Relaxed surfaces of Er3GaS6 (Cmc21)

Miller indices refer to the conventional cell with roughly a = 10.4 Å, b = 13.1 Å, c = 6.4 Å. A slab's termination, or an adsorbate's site, needn't be the most stable one. Unless it was free, the lattice is the bulk crystal's, which may come from another functional.

A (110) slab (12 Er, 4 Ga and 24 S atoms), relaxed in r2SCAN:
40
Lattice="6.3904 0 0 0 8.4379 0 0 0 31.0987" pbc="T T F"
S 1.427 3.444 7.675
S 1.293 7.159 8.057
Er 2.318 1.069 8.395
Ga 2.378 5.259 8.789
S 4.604 5.459 8.86
S 4.538 0.916 9.578
Er 5.91 3.321 9.693
Er 6.308 7.33 10.471
S 1.152 1.34 10.613
S 1.287 4.999 10.844
S 4.439 3.456 11.988
Er 3.206 0.984 12.269
S 4.515 7.067 12.439
S 1.324 7.611 13.016
Er 2.644 5.318 13.202
S 1.466 2.895 13.777
Ga 5.602 3.056 13.896
S 4.444 1.27 14.723
Er 5.832 7.359 14.814
S 4.67 4.724 15.197
S 1.475 5.518 15.902
Er 2.637 2.883 16.285
S 1.249 0.534 16.376
Ga 2.407 7.186 17.203
S 4.661 7.347 17.322
Er 5.84 4.925 17.897
S 4.519 2.632 18.083
S 1.319 3.175 18.66
Er 0.011 0.821 18.83
S 1.244 6.786 19.111
S 4.482 5.243 20.254
S 4.347 0.464 20.486
Er 3.113 2.912 20.628
Er 2.715 6.921 21.406
S 1.343 0.889 21.521
S 1.409 4.783 22.239
Ga 5.574 4.983 22.31
Er 5.513 0.735 22.704
S 4.488 3.083 23.042
S 4.623 6.798 23.424

A (110) slab (12 Er, 4 Ga and 24 S atoms), relaxed in r2SCAN:
40
Lattice="6.3904 0 0 0 8.4379 0 0 0 30.6764" pbc="T T F"
S 4.225 1.428 7.579
S 4.519 5.317 8.172
Er 3.094 7.483 8.428
S 1.287 5.62 8.551
Er 2.81 3.521 8.957
S 1.344 1.125 9.33
Ga 5.468 1.219 9.435
Er 5.873 5.504 10.422
S 4.492 7.9 10.574
S 4.667 2.879 10.861
S 1.478 3.697 11.564
Er 2.583 1.079 11.939
S 1.256 7.144 12.023
Ga 2.411 5.364 12.869
S 4.659 5.516 12.986
Er 5.817 3.111 13.566
S 4.475 0.788 13.759
S 1.289 1.373 14.268
Er 6.359 7.422 14.506
S 1.242 4.962 14.782
S 4.437 3.476 15.895
Er 3.164 1.016 16.171
S 4.484 7.065 16.409
S 1.28 7.65 16.918
Er 2.621 5.327 17.111
S 1.463 2.922 17.69
Ga 5.606 3.074 17.807
S 4.452 1.294 18.653
Er 5.778 7.359 18.738
S 4.673 4.74 19.112
S 1.472 5.559 19.815
S 1.297 0.538 20.102
Er 2.678 2.934 20.255
Ga 2.273 7.219 21.241
S 4.539 7.313 21.347
Er 6.005 4.917 21.719
S 4.482 2.818 22.125
Er 6.289 0.955 22.248
S 1.324 3.121 22.505
S 1.03 7.01 23.098

A (221) slab (18 Er, 6 Ga and 36 S atoms), relaxed in r2SCAN with the first 20 atoms held:
60
Lattice="8.4379 0 0 1.8042 15.2083 0 0 0 25.1602" pbc="T T F"
S 4.707 3.263 11.104
S 9.481 14.487 11.14
S 1.275 2.805 11.413
Er 5.329 0.469 11.694
S 8.967 6.402 11.73
Ga 7.183 7.816 11.669
Er 7.366 4.043 12.048
S 2.566 10.069 12.094
S 5.535 6.31 12.275
Er 9.244 12.077 12.443
Er 2.876 7.492 12.596
Ga 3.059 3.332 12.726
Er 0.998 0.424 12.824
S 7.348 9.779 12.777
S 6.765 13.255 12.895
Er 4.913 11.065 12.95
S 7.04 1.686 13.302
S 3.202 13.032 13.395
S 3.477 1.322 13.711
S 2.895 5.151 14.057
S 6.824 12.881 7.546
S 9.462 8.992 7.674
S 3.018 12.641 7.936
S 0.623 1.109 7.994
S 2.786 4.668 8.379
Er 7.285 10.322 8.435
Ga 7.374 2.337 8.591
Er 9.186 13.933 8.624
S 5.585 1.047 8.769
Er 0.977 6.658 9.041
Ga 5.002 13.08 8.986
S 7.343 4.494 9.116
Er 2.832 2.177 9.264
S 6.792 7.777 9.349
Er 2.657 10.308 9.391
Er 4.901 5.695 9.695
S 3.255 7.697 9.904
S 8.852 11.572 9.916
S 5.225 11.05 10.104
S 4.792 14.921 10.423
S 7.484 4.654 14.562
S 4.683 8.575 14.561
S 1.241 8.193 14.73
S 8.859 11.812 15.224
Ga 7.05 13.278 15.208
Er 7.311 9.392 15.446
Er 5.222 5.84 15.694
S 5.511 11.626 15.656
S 0.84 0.121 15.758
Er 7.335 2.236 15.915
Er 2.893 12.607 15.953
Er 0.913 5.832 16.108
Ga 2.985 8.685 16.244
Er 3.124 1.687 16.308
S 7.087 15.17 16.391
S 5.088 3.393 16.763
S 7.162 7.224 16.912
S 1.103 3.302 17.005
S 3.208 6.678 17.273
S 2.736 10.492 17.457

A (021) slab (18 Er, 6 Ga and 36 S atoms), relaxed in r2SCAN with the first 24 atoms held:
60
Lattice="10.5806 0 0 -5.2903 9.1678 0 0 0 29.0364" pbc="T T F"
S -1.722 3.43 12.222
S 1.722 3.43 12.222
S 5.29 3.612 12.232
Er 0 1.299 12.454
S -1.756 7.493 12.612
S 1.756 7.493 12.612
Ga 0 8.927 12.829
S 5.29 7.502 12.896
Er 0 5.364 12.959
Er 3.334 3.107 14.351
Er 7.246 3.107 14.351
S 1.756 0.892 14.573
S 8.825 0.892 14.573
S 5.29 1.176 14.589
Er -3.334 7.209 14.82
Er 3.334 7.209 14.82
S -1.722 5.072 15.083
S 1.722 5.072 15.083
S 5.29 5.077 15.265
Ga 0 1.068 16.012
S -1.722 7.885 16.804
S 1.722 7.885 16.804
S 5.29 8.067 16.814
Er 0 5.754 17.036
S -3.541 7.946 7.608
S 3.541 7.946 7.608
S 1.73 2.99 7.988
S 8.851 2.99 7.988
Er 5.29 5.977 8.179
S 5.29 3.299 8.32
Er 0 0.713 8.432
Ga 0 4.148 8.613
S 0 6.07 9.716
Er -2.11 7.822 9.787
Er 2.11 7.822 9.787
Er 3.385 2.794 10.117
Er 7.196 2.794 10.117
S 3.501 5.622 10.156
S 7.079 5.622 10.156
S 1.711 0.645 10.517
S 5.29 0.554 10.533
S 8.869 0.645 10.517
Ga 5.29 5.75 11.534
S 3.555 2.759 17.267
S 7.025 2.759 17.267
S 0 2.8 17.462
Ga 5.29 4.253 17.452
Er 5.29 0.649 17.795
Er -3.385 7.675 18.836
Er 3.385 7.675 18.836
S 5.29 5.696 19.18
S -1.867 5.307 19.255
S 1.867 5.307 19.255
Er 1.836 2.287 19.379
Er 8.745 2.287 19.379
S 0 0.224 19.781
S 3.502 0.358 19.845
S 7.079 0.358 19.845
Ga 0 4.991 20.348
S 0 3.069 21.338

A (131) slab (18 Er, 6 Ga and 36 S atoms), relaxed in r2SCAN with the first 22 atoms held:
60
Lattice="10.5847 0 0 -1.4301 12.2777 0 0 0 25.2445" pbc="T T F"
S 1.112 6.853 10.764
S 8.06 4.751 11.06
S 7.051 10.856 11.43
Er 5.491 3.682 11.756
S 3.549 8.8 11.837
S 2.834 4.085 11.878
Ga 9.171 10.191 11.931
Er 1.938 1.605 12.087
S 9.815 1.93 12.195
S 8.806 8.034 12.565
Er 6.084 8.587 12.716
Ga 9.09 3.959 12.93
Er 7.446 0.539 13.021
S 5.27 6.031 12.95
Er 2.564 6.514 13.006
S 4.622 1.288 13.199
S -0.187 11.505 13.3
Er 2.463 10.739 13.351
S -0.005 5.304 13.969
S 7.211 3.253 14.079
S 4.97 10.628 14.184
S 1.334 8.527 14.48
S 3.776 0.602 7.375
S 3.093 7.169 7.947
S 9.581 0.398 8.013
S -0.423 4.907 8.384
Er 0.179 12.271 8.586
Ga 5.064 6.56 8.71
S 4.523 10.405 8.704
S 6.91 7.766 8.917
Er 7.104 10.477 8.878
S 4.903 4.435 9.137
Ga 5.059 0.174 9.161
Er 2.13 4.89 9.368
S 1.359 2.307 9.577
Er 9.278 2.659 9.571
S -0.691 9.734 9.559
Er 2.259 9.07 9.662
Er 9.231 6.816 9.981
S 6.615 1.514 10.341
S 1.896 11.723 10.659
S 1.802 2.393 14.791
S 6.755 7.787 15.201
S 8.572 0.31 15.41
Ga 3.881 1.577 15.427
Er 5.864 5.285 15.457
Er 9.473 7.613 15.526
S 3.178 5.632 15.603
Er 0.656 0.156 16.016
S 1.902 11.758 15.972
Er 0.71 4.431 16.364
Er 6.257 10.012 16.375
Ga 2.506 7.748 16.453
Er 7.972 2.574 16.623
S 5.268 2.843 16.749
S 8.366 5.141 16.659
S 8.936 9.97 16.696
S 0.635 6.887 17.449
S 4.115 8.921 17.435
S -0.168 2.225 17.592
